Relaxed structures from a DFT study of P substituting for Si at the Σ5 (210)[001] symmetric tilt grain boundary in fluorite NiSi2

They can include metastable forms and reference structures, such as a clean host or a free molecule. Learned potentials proposed many of the starting structures, and made any amorphous part.

A periodic cell (Ni84PSi167), relaxed in r2SCAN with the first 42 atoms held:
252
Lattice="10.7722 0 0 5.3861 12.0437 0 0 0 25.7388" pbc="T T T"
Si 12.147 4.046 0.102
Si 4.014 4.057 0.12
Ni 2.696 5.966 0.09
Si 9.455 10.068 0.102
Si 12.093 10.079 0.12
Ni 10.775 11.988 0.09
Si 9.263 4.115 0.163
Si 6.57 10.136 0.163
Si 6.797 3.93 0.279
Si 14.876 9.952 0.279
Ni 10.621 0.058 0.409
Ni 7.928 6.08 0.409
Si 1.195 1.73 1.262
Si 4.316 1.717 1.298
Si 9.155 1.817 1.287
Si 12.395 7.739 1.298
Si 6.462 7.84 1.287
Si 9.274 7.751 1.262
Ni 6.696 1.787 1.36
Ni 4.003 7.809 1.36
Ni 10.716 3.628 1.915
Ni 8.023 9.65 1.915
Ni 5.268 3.761 1.99
Ni 13.347 9.783 1.99
Si 3.988 5.501 23.761
Si 6.817 5.533 23.784
Si 9.336 5.643 23.813
Si 12.13 5.596 23.805
Si 12.068 11.523 23.761
Si 9.437 11.618 23.805
Si 14.896 11.555 23.784
Si 6.643 11.665 23.813
Ni 5.478 3.757 24.126
Ni 10.667 3.772 24.136
Ni 7.974 9.794 24.136
Ni 13.557 9.779 24.126
Si 9.615 1.795 24.716
Si 6.922 7.817 24.716
Si 6.573 1.77 24.83
Si 3.88 7.792 24.83
Si 2.765 2.062 25.245
Si 10.844 8.084 25.245
Si 12.137 5.445 2.306
Si 3.982 5.641 2.291
Si 9.444 11.467 2.308
Si 12.061 11.662 2.291
Si 6.718 5.474 2.423
Si 9.37 5.473 2.359
Si 6.676 11.494 2.359
Si 14.798 11.495 2.424
Ni 2.698 1.209 3.014
Ni 10.777 7.232 3.014
Ni 8.149 1.217 3.223
Ni 5.457 7.241 3.222
Si 6.712 2.994 3.598
Si 12.11 3.009 3.647
Si 9.417 9.031 3.648
Si 14.792 9.016 3.598
Si 4.006 3.03 3.691
Si 9.449 3.018 3.735
Si 6.757 9.04 3.737
Si 12.085 9.052 3.692
Ni 2.652 4.869 4.144
Ni 10.732 10.89 4.146
Ni 8.098 4.842 4.198
Ni 5.406 10.863 4.2
Si 1.381 0.588 4.836
Si 4.019 0.608 4.833
Si 9.458 6.611 4.835
Si 12.098 6.631 4.832
Si 6.724 0.581 4.878
Si 9.458 0.577 4.906
Si 4.03 6.604 4.875
Si 6.766 6.602 4.904
Ni 5.371 2.383 5.485
Ni 10.83 2.381 5.502
Ni 8.139 8.405 5.505
Ni 13.451 8.406 5.484
Si 4.021 4.219 5.985
Si 6.736 4.187 5.994
Si 9.446 4.201 6.007
Si 12.143 4.226 5.999
Si 6.753 10.223 6.012
Si 9.453 10.247 6.004
Si 12.1 10.24 5.989
Si 14.817 10.208 5.998
Ni 10.785 5.994 6.639
Ni 8.096 12.014 6.643
Ni 5.381 5.967 6.672
Ni 13.461 11.985 6.678
Si 9.437 1.735 7.248
Si 1.372 1.756 7.27
Si 4.056 1.769 7.292
Si 6.728 1.752 7.278
Si 4.035 7.775 7.277
Si 6.746 7.757 7.251
Si 9.451 7.78 7.275
Si 12.133 7.792 7.288
Ni 2.704 3.603 7.771
Ni 8.099 3.569 7.755
Ni 5.408 9.591 7.763
Ni 10.787 9.623 7.779
Si 9.441 5.363 8.426
Si 12.119 5.379 8.436
Si 6.753 11.383 8.43
Si 9.429 11.4 8.443
Si 4.068 5.349 8.496
Si 6.728 5.323 8.465
Si 14.806 11.341 8.473
Si 12.152 11.368 8.509
Ni 10.775 1.098 9.034
Ni 8.082 7.121 9.041
Ni 5.398 1.12 9.084
Ni 13.471 7.141 9.078
Si 9.449 2.927 9.538
Si 6.769 2.939 9.639
Si 1.331 2.969 9.552
Si 4.031 2.973 9.64
Si 6.754 8.944 9.551
Si 4.07 8.957 9.636
Si 9.414 8.989 9.562
Si 12.116 8.996 9.649
Ni 10.772 4.755 10.233
Ni 8.085 10.775 10.243
Ni 5.42 4.715 10.263
Ni 13.504 10.734 10.284
Si 6.721 0.434 10.937
Si 9.506 0.39 10.938
Si 1.257 0.486 10.916
Si 4.084 0.525 10.895
Si 4.019 6.44 10.928
Si 6.812 6.41 10.945
Si 9.344 6.519 10.92
Si 12.154 6.545 10.889
Ni 2.591 2.263 11.254
Ni 8.183 2.256 11.268
Ni 5.47 8.275 11.278
Ni 10.677 8.303 11.274
Si 9.238 4.23 11.848
Si 6.519 10.248 11.836
Si 12.251 4.242 11.956
Si 9.579 10.291 11.971
Si 5.302 3.967 12.373
Si 13.387 9.974 12.397
Ni 13.438 6.053 12.933
Ni 5.387 0.079 12.964
Si 9.594 1.903 13.029
Si 4.059 1.973 12.986
Si 6.702 1.994 12.969
Si 6.883 7.93 13.037
Si 3.983 7.957 12.964
Si 12.14 7.968 13.002
Si 1.274 2.081 13.145
Ni 8.223 5.974 13.247
Si 9.351 8.123 13.161
Ni 5.543 11.967 13.261
Si 6.882 4.305 14.123
Si 7.177 10.208 14.086
P 14.959 10.345 14.086
Si 9.693 4.213 14.153
Ni 12.148 4.234 14.228
Si 3.752 4.307 14.165
Ni 9.494 10.269 14.234
Si 11.825 10.333 14.163
Ni 8.142 2.409 14.779
Ni 5.407 8.447 14.771
Ni 2.803 2.259 14.854
Ni 10.891 8.279 14.865
Si 4.102 0.392 15.164
Si 6.726 0.584 15.164
Si 9.49 0.571 15.229
Si 12.174 6.397 15.163
Si 4.007 6.61 15.17
Si 6.769 6.594 15.215
Si 1.361 0.532 15.28
Si 9.43 6.569 15.285
Ni 13.493 10.827 15.84
Ni 5.376 4.829 15.872
Ni 10.699 4.807 16.09
Ni 8.018 10.824 16.09
Si 1.364 3.026 16.463
Si 6.741 3.026 16.507
Si 9.451 9.048 16.474
Si 4.072 2.995 16.552
Si 9.406 3.005 16.604
Si 4.053 9.02 16.552
Si 6.696 9.039 16.588
Si 12.166 9.016 16.552
Ni 5.436 1.158 17.003
Ni 13.502 7.17 17.021
Ni 10.76 1.178 17.065
Ni 8.045 7.209 17.052
Si 4.059 5.411 17.703
Si 6.694 5.437 17.701
Si 12.125 5.438 17.746
Si 12.153 11.435 17.673
Si 14.787 11.449 17.69
Si 9.443 11.467 17.741
Si 9.384 5.449 17.768
Si 6.706 11.463 17.77
Ni 10.8 9.667 18.344
Ni 2.709 3.635 18.351
Ni 8.019 3.643 18.366
Ni 5.335 9.663 18.383
Si 4.063 1.803 18.85
Si 1.343 1.835 18.863
Si 6.708 1.799 18.865
Si 9.404 1.821 18.87
Si 4.016 7.818 18.877
Si 6.712 7.843 18.874
Si 12.138 7.826 18.856
Si 9.419 7.864 18.853
Ni 8.064 0.024 19.491
Ni 2.702 0.057 19.537
Ni 5.37 6.05 19.511
Ni 10.77 6.083 19.536
Si 6.706 4.265 20.137
Si 9.41 4.291 20.114
Si 12.119 4.271 20.141
Si 6.724 10.313 20.121
Si 9.435 10.293 20.141
Si 14.786 10.287 20.142
Si 4.022 4.252 20.16
Si 12.104 10.274 20.16
Ni 5.375 2.419 20.64
Ni 10.747 2.453 20.621
Ni 13.453 8.441 20.644
Ni 8.062 8.476 20.621
Si 6.73 0.64 21.299
Si 1.351 0.701 21.33
Si 9.402 0.66 21.289
Si 4.035 6.663 21.311
Si 6.712 6.685 21.295
Si 9.429 6.722 21.335
Si 4.008 0.676 21.369
Si 12.083 6.698 21.366
Ni 2.675 4.902 21.947
Ni 8.073 4.926 21.901
Ni 10.758 10.925 21.949
Ni 5.381 10.95 21.903
Si 6.744 3.057 22.424
Si 9.398 3.098 22.408
Si 6.707 9.12 22.407
Si 14.824 9.08 22.427
Si 4.042 3.05 22.508
Si 12.077 3.086 22.506
Si 9.388 9.109 22.507
Si 12.121 9.072 22.51
Ni 2.654 1.31 23.134
Ni 8.071 1.267 23.104
Ni 5.379 7.291 23.11
Ni 10.734 7.331 23.136

A periodic cell (Ni84PSi167), relaxed in r2SCAN with the first 42 atoms held:
252
Lattice="10.7722 0 0 5.3861 12.0437 0 0 0 25.7388" pbc="T T T"
Si 12.147 4.046 0.102
Si 4.014 4.057 0.12
Ni 2.696 5.966 0.09
Si 9.455 10.068 0.102
Si 12.093 10.079 0.12
Ni 10.775 11.988 0.09
Si 9.263 4.115 0.163
Si 6.57 10.136 0.163
Si 6.797 3.93 0.279
Si 14.876 9.952 0.279
Ni 10.621 0.058 0.409
Ni 7.928 6.08 0.409
Si 1.195 1.73 1.262
Si 4.316 1.717 1.298
Si 9.155 1.817 1.287
Si 12.395 7.739 1.298
Si 6.462 7.84 1.287
Si 9.274 7.751 1.262
Ni 6.696 1.787 1.36
Ni 4.003 7.809 1.36
Ni 10.716 3.628 1.915
Ni 8.023 9.65 1.915
Ni 5.268 3.761 1.99
Ni 13.347 9.783 1.99
Si 3.988 5.501 23.761
Si 6.817 5.533 23.784
Si 9.336 5.643 23.813
Si 12.13 5.596 23.805
Si 12.068 11.523 23.761
Si 9.437 11.618 23.805
Si 14.896 11.555 23.784
Si 6.643 11.665 23.813
Ni 5.478 3.757 24.126
Ni 10.667 3.772 24.136
Ni 7.974 9.794 24.136
Ni 13.557 9.779 24.126
Si 9.615 1.795 24.716
Si 6.922 7.817 24.716
Si 6.573 1.77 24.83
Si 3.88 7.792 24.83
Si 2.765 2.062 25.245
Si 10.844 8.084 25.245
Si 12.137 5.445 2.307
Si 3.982 5.641 2.291
Si 9.443 11.467 2.307
Si 12.062 11.663 2.291
Si 6.718 5.474 2.424
Si 9.369 5.472 2.359
Si 6.677 11.495 2.358
Si 14.797 11.496 2.424
Ni 2.696 1.211 3.014
Ni 10.777 7.231 3.013
Ni 8.15 1.219 3.221
Ni 5.456 7.239 3.223
Si 6.712 2.994 3.598
Si 12.108 3.01 3.65
Si 9.417 9.031 3.647
Si 14.792 9.016 3.597
Si 4.005 3.031 3.691
Si 9.449 3.019 3.737
Si 6.756 9.04 3.736
Si 12.085 9.052 3.69
Ni 2.652 4.869 4.146
Ni 10.732 10.891 4.144
Ni 8.098 4.841 4.2
Ni 5.406 10.864 4.198
Si 1.378 0.59 4.836
Si 4.018 0.609 4.831
Si 9.459 6.61 4.835
Si 12.098 6.631 4.832
Si 6.724 0.583 4.875
Si 9.459 0.58 4.904
Si 4.031 6.603 4.878
Si 6.765 6.599 4.907
Ni 5.371 2.384 5.483
Ni 10.828 2.384 5.507
Ni 8.138 8.403 5.502
Ni 13.452 8.408 5.482
Si 4.021 4.218 5.988
Si 6.735 4.186 5.997
Si 9.442 4.202 6.013
Si 12.145 4.225 6.003
Si 6.755 10.224 6.007
Si 9.45 10.248 5.998
Si 12.101 10.242 5.986
Si 14.817 10.209 5.994
Ni 10.787 5.993 6.641
Ni 8.092 12.016 6.64
Ni 5.381 5.964 6.679
Ni 13.463 11.989 6.672
Si 6.745 7.756 7.249
Si 9.436 1.737 7.255
Si 1.372 1.758 7.274
Si 4.055 1.769 7.287
Si 6.727 1.753 7.275
Si 4.037 7.777 7.274
Si 9.45 7.778 7.271
Si 12.134 7.793 7.286
Ni 2.706 3.602 7.777
Ni 8.091 3.571 7.764
Ni 5.41 9.592 7.754
Ni 10.783 9.624 7.77
Si 9.439 5.362 8.425
Si 12.121 5.379 8.438
Si 6.751 11.387 8.428
Si 9.429 11.401 8.434
Si 4.072 5.345 8.51
Si 6.72 5.321 8.482
Si 14.813 11.347 8.463
Si 12.151 11.369 8.497
Ni 10.779 1.104 9.046
Ni 8.08 7.121 9.038
Ni 5.398 1.118 9.076
Ni 13.478 7.143 9.074
Si 9.439 2.923 9.547
Si 6.759 8.953 9.539
Si 6.758 2.936 9.648
Si 1.336 2.971 9.563
Si 4.036 2.971 9.64
Si 4.079 8.957 9.635
Si 9.411 8.992 9.554
Si 12.118 8.996 9.636
Ni 10.765 4.754 10.23
Ni 8.085 10.784 10.238
Ni 5.412 4.708 10.297
Ni 13.509 10.735 10.258
Si 6.724 0.422 10.928
Si 9.508 0.386 10.947
Si 1.264 0.496 10.93
Si 4.088 0.521 10.886
Si 4.026 6.46 10.928
Si 9.342 6.514 10.918
Si 12.159 6.548 10.881
Si 6.819 6.4 10.951
Ni 2.604 2.279 11.27
Ni 8.165 2.254 11.281
Ni 5.493 8.272 11.264
Ni 10.679 8.291 11.25
Si 9.238 4.223 11.849
Si 6.546 10.244 11.843
Si 12.232 4.256 11.949
Si 9.576 10.268 11.953
Si 5.284 3.953 12.421
Si 13.392 9.99 12.37
Ni 5.398 0.025 12.931
Ni 13.445 6.1 12.915
Si 4.085 1.912 12.983
Si 6.705 1.949 12.992
Si 9.6 1.907 13.029
Si 6.901 7.937 13.028
Si 4.008 8.008 12.965
Si 12.139 8.002 12.984
Si 1.27 2.09 13.148
Si 9.369 8.118 13.145
Ni 8.253 5.978 13.232
Ni 5.55 11.97 13.253
Si 9.741 4.203 14.141
Si 6.935 4.297 14.109
P 3.743 4.391 14.135
Si 7.018 10.226 14.149
Si 14.966 10.315 14.124
Ni 12.207 4.268 14.221
Ni 9.466 10.263 14.225
Si 11.849 10.328 14.169
Ni 2.836 2.291 14.843
Ni 8.153 2.395 14.783
Ni 5.449 8.416 14.778
Ni 10.887 8.292 14.858
Si 4.115 0.391 15.148
Si 9.494 0.548 15.223
Si 6.73 0.577 15.187
Si 12.17 6.428 15.166
Si 4.022 6.619 15.181
Si 6.786 6.562 15.209
Si 1.371 0.569 15.275
Si 9.447 6.564 15.278
Ni 5.359 4.798 15.846
Ni 13.468 10.837 15.88
Ni 10.721 4.8 16.082
Ni 8.012 10.849 16.08
Si 1.382 3.028 16.472
Si 6.74 3.011 16.5
Si 4.055 9.04 16.515
Si 9.441 9.058 16.462
Si 4.076 2.97 16.593
Si 9.414 3.006 16.602
Si 6.717 9.035 16.597
Si 12.154 9.016 16.56
Ni 5.434 1.143 17.018
Ni 8.057 7.196 17.047
Ni 13.508 7.177 17.01
Ni 10.766 1.182 17.06
Si 4.057 5.406 17.688
Si 6.688 5.43 17.68
Si 12.132 5.441 17.746
Si 12.143 11.428 17.702
Si 9.437 11.459 17.748
Si 14.788 11.458 17.702
Si 9.398 5.442 17.761
Si 6.705 11.468 17.773
Ni 2.705 3.638 18.367
Ni 8.015 3.647 18.356
Ni 5.336 9.662 18.368
Ni 10.784 9.653 18.353
Si 1.342 1.834 18.869
Si 4.062 1.8 18.862
Si 6.711 1.799 18.869
Si 9.404 1.823 18.868
Si 4.017 7.821 18.865
Si 6.715 7.838 18.868
Si 12.137 7.824 18.854
Si 9.415 7.852 18.857
Ni 8.068 0.029 19.505
Ni 2.7 0.056 19.543
Ni 5.369 6.046 19.494
Ni 10.776 6.077 19.536
Si 6.707 4.265 20.134
Si 9.408 4.29 20.111
Si 12.119 4.269 20.15
Si 6.722 10.31 20.117
Si 9.429 10.288 20.146
Si 14.789 10.287 20.136
Si 4.023 4.252 20.165
Si 12.102 10.274 20.157
Ni 5.378 2.419 20.643
Ni 10.742 2.453 20.623
Ni 13.455 8.442 20.638
Ni 8.055 8.471 20.622
Si 6.731 0.642 21.306
Si 1.349 0.701 21.333
Si 9.403 0.66 21.298
Si 4.037 6.663 21.301
Si 6.707 6.68 21.29
Si 9.43 6.721 21.332
Si 4.009 0.675 21.371
Si 12.085 6.698 21.366
Ni 8.073 4.926 21.9
Ni 5.382 10.947 21.901
Ni 10.759 10.923 21.948
Ni 2.677 4.905 21.951
Si 6.745 3.058 22.426
Si 9.396 3.098 22.409
Si 6.705 9.118 22.408
Si 14.823 9.079 22.425
Si 4.043 3.051 22.509
Si 12.078 3.087 22.506
Si 9.386 9.107 22.506
Si 12.123 9.071 22.508
Ni 2.654 1.31 23.135
Ni 8.07 1.268 23.111
Ni 5.377 7.289 23.106
Ni 10.734 7.331 23.135

A periodic cell (Ni84PSi167), relaxed in r2SCAN with the first 42 atoms held:
252
Lattice="10.7722 0 0 5.3861 12.0437 0 0 0 25.7388" pbc="T T T"
Si 12.147 4.046 0.102
Si 4.014 4.057 0.12
Ni 2.696 5.966 0.09
Si 9.455 10.068 0.102
Si 12.093 10.079 0.12
Ni 10.775 11.988 0.09
Si 9.263 4.115 0.163
Si 6.57 10.136 0.163
Si 6.797 3.93 0.279
Si 14.876 9.952 0.279
Ni 10.621 0.058 0.409
Ni 7.928 6.08 0.409
Si 1.195 1.73 1.262
Si 4.316 1.717 1.298
Si 9.155 1.817 1.287
Si 12.395 7.739 1.298
Si 6.462 7.84 1.287
Si 9.274 7.751 1.262
Ni 6.696 1.787 1.36
Ni 4.003 7.809 1.36
Ni 10.716 3.628 1.915
Ni 8.023 9.65 1.915
Ni 5.268 3.761 1.99
Ni 13.347 9.783 1.99
Si 3.988 5.501 23.761
Si 6.817 5.533 23.784
Si 9.336 5.643 23.813
Si 12.13 5.596 23.805
Si 12.068 11.523 23.761
Si 9.437 11.618 23.805
Si 14.896 11.555 23.784
Si 6.643 11.665 23.813
Ni 5.478 3.757 24.126
Ni 10.667 3.772 24.136
Ni 7.974 9.794 24.136
Ni 13.557 9.779 24.126
Si 9.615 1.795 24.716
Si 6.922 7.817 24.716
Si 6.573 1.77 24.83
Si 3.88 7.792 24.83
Si 2.765 2.062 25.245
Si 10.844 8.084 25.245
Si 12.137 5.445 2.307
Si 3.982 5.641 2.291
Si 9.443 11.467 2.307
Si 12.06 11.662 2.291
Si 6.718 5.474 2.423
Si 9.369 5.472 2.358
Si 6.676 11.495 2.358
Si 14.797 11.496 2.423
Ni 2.697 1.21 3.014
Ni 10.776 7.231 3.013
Ni 8.148 1.217 3.222
Ni 5.456 7.24 3.222
Si 6.712 2.994 3.598
Si 12.109 3.009 3.649
Si 9.416 9.03 3.648
Si 14.792 9.016 3.597
Si 4.006 3.03 3.691
Si 9.448 3.017 3.736
Si 6.756 9.04 3.736
Si 12.084 9.053 3.69
Ni 2.654 4.868 4.145
Ni 10.73 10.889 4.146
Ni 8.098 4.84 4.197
Ni 5.405 10.864 4.197
Si 1.379 0.588 4.835
Si 4.017 0.609 4.832
Si 9.458 6.61 4.834
Si 12.098 6.63 4.83
Si 6.723 0.581 4.877
Si 9.457 0.577 4.906
Si 4.032 6.603 4.876
Si 6.766 6.599 4.904
Ni 5.371 2.383 5.483
Ni 10.827 2.38 5.504
Ni 8.136 8.402 5.504
Ni 13.45 8.407 5.482
Si 4.021 4.218 5.988
Si 6.737 4.185 5.995
Si 9.445 4.201 6.008
Si 12.142 4.224 5.998
Si 6.753 10.223 6.007
Si 9.448 10.247 6.001
Si 12.098 10.24 5.987
Si 14.816 10.209 5.994
Ni 10.786 5.993 6.637
Ni 8.092 12.015 6.641
Ni 5.385 5.965 6.675
Ni 13.459 11.986 6.676
Si 9.435 1.734 7.252
Si 1.366 1.753 7.275
Si 4.054 1.77 7.289
Si 6.727 1.755 7.277
Si 4.038 7.774 7.271
Si 6.75 7.754 7.255
Si 9.451 7.777 7.273
Si 12.131 7.792 7.282
Ni 2.7 3.597 7.772
Ni 8.097 3.571 7.757
Ni 5.407 9.591 7.754
Ni 10.779 9.625 7.774
Si 9.444 5.362 8.427
Si 12.118 5.375 8.434
Si 6.748 11.385 8.428
Si 9.426 11.404 8.439
Si 4.068 5.345 8.497
Si 6.731 5.327 8.473
Si 14.8 11.337 8.473
Si 12.148 11.369 8.504
Ni 10.766 1.091 9.043
Ni 8.095 7.125 9.05
Ni 5.396 1.121 9.08
Ni 13.474 7.142 9.067
Si 9.444 2.925 9.541
Si 6.763 8.953 9.536
Si 6.766 2.936 9.642
Si 4.029 2.973 9.641
Si 12.095 2.966 9.556
Si 4.078 8.951 9.633
Si 9.416 8.998 9.566
Si 12.108 8.992 9.627
Ni 10.769 4.754 10.236
Ni 8.079 10.786 10.238
Ni 5.416 4.713 10.267
Ni 13.493 10.717 10.278
Si 6.715 0.426 10.933
Si 1.255 0.494 10.926
Si 4.075 0.537 10.89
Si 4.021 6.455 10.928
Si 9.344 6.511 10.942
Si 12.158 6.538 10.865
Si 9.5 0.366 10.96
Si 6.824 6.388 10.959
Ni 8.179 2.244 11.269
Ni 2.585 2.281 11.261
Ni 5.497 8.269 11.254
Ni 10.679 8.3 11.269
Si 9.238 4.212 11.846
Si 6.542 10.244 11.847
Si 12.261 4.272 11.967
Si 9.551 10.283 11.961
Si 5.302 3.968 12.378
Si 13.373 9.956 12.385
Ni 5.361 0.069 12.934
P 12.152 8.028 12.941
Si 9.589 1.904 13.032
Si 4.054 1.973 12.991
Si 6.692 1.986 12.97
Ni 13.436 6.137 12.963
Si 6.878 7.93 13.031
Si 4.076 7.995 12.983
Si 1.264 2.1 13.148
Si 9.31 8.119 13.146
Ni 8.223 5.953 13.236
Ni 5.522 11.963 13.253
Si 6.883 4.296 14.127
Si 7.026 10.222 14.148
Si 14.964 10.294 14.137
Si 9.695 4.206 14.154
Si 3.741 4.329 14.153
Ni 12.153 4.26 14.23
Ni 9.485 10.253 14.23
Si 11.843 10.386 14.178
Ni 8.136 2.4 14.781
Ni 10.927 8.276 14.806
Ni 5.47 8.422 14.802
Ni 2.796 2.269 14.855
Si 4.1 0.393 15.153
Si 6.722 0.596 15.189
Si 9.483 0.553 15.225
Si 12.163 6.385 15.224
Si 4.021 6.612 15.181
Si 6.797 6.568 15.226
Si 1.353 0.544 15.279
Si 9.456 6.567 15.262
Ni 5.375 4.818 15.875
Ni 13.469 10.838 15.886
Ni 10.691 4.787 16.099
Ni 8.02 10.835 16.081
Si 9.467 9.053 16.435
Si 1.365 3.025 16.474
Si 6.738 3.023 16.515
Si 4.059 9.038 16.521
Si 12.158 9.014 16.54
Si 4.066 2.997 16.555
Si 9.397 2.995 16.608
Si 6.73 9.032 16.611
Ni 5.425 1.161 17.012
Ni 8.086 7.204 17.049
Ni 13.51 7.183 17.024
Ni 10.756 1.175 17.067
Si 4.061 5.415 17.701
Si 6.705 5.44 17.695
Si 12.127 5.441 17.747
Si 12.14 11.439 17.699
Si 9.438 11.465 17.74
Si 14.782 11.454 17.708
Si 9.393 5.439 17.779
Si 6.707 11.464 17.767
Ni 10.788 9.656 18.335
Ni 2.706 3.642 18.356
Ni 8.016 3.64 18.372
Ni 5.336 9.662 18.373
Si 1.341 1.836 18.864
Si 4.057 1.807 18.852
Si 6.705 1.799 18.871
Si 9.403 1.819 18.876
Si 4.019 7.822 18.875
Si 6.724 7.84 18.868
Si 12.138 7.828 18.855
Si 9.426 7.856 18.859
Ni 8.062 0.029 19.509
Ni 2.7 0.058 19.537
Ni 5.378 6.053 19.505
Ni 10.78 6.079 19.542
Si 6.705 4.264 20.141
Si 9.413 4.289 20.117
Si 12.122 4.268 20.149
Si 6.723 10.313 20.119
Si 9.431 10.29 20.136
Si 14.787 10.287 20.138
Si 4.025 4.256 20.159
Si 12.1 10.273 20.152
Ni 5.371 2.42 20.643
Ni 10.747 2.451 20.625
Ni 13.453 8.444 20.643
Ni 8.059 8.475 20.622
Si 6.728 0.643 21.308
Si 1.351 0.699 21.332
Si 9.402 0.661 21.298
Si 4.038 6.666 21.305
Si 6.713 6.684 21.297
Si 9.431 6.722 21.333
Si 4.007 0.675 21.368
Si 12.088 6.698 21.369
Ni 2.681 4.904 21.949
Ni 8.075 4.926 21.902
Ni 5.381 10.948 21.902
Ni 10.758 10.923 21.944
Si 6.744 3.058 22.426
Si 9.398 3.097 22.41
Si 6.706 9.119 22.407
Si 14.824 9.08 22.426
Si 4.042 3.05 22.51
Si 12.08 3.088 22.507
Si 9.387 9.109 22.506
Si 12.121 9.072 22.509
Ni 2.654 1.31 23.135
Ni 8.07 1.269 23.111
Ni 5.378 7.29 23.109
Ni 10.733 7.332 23.136
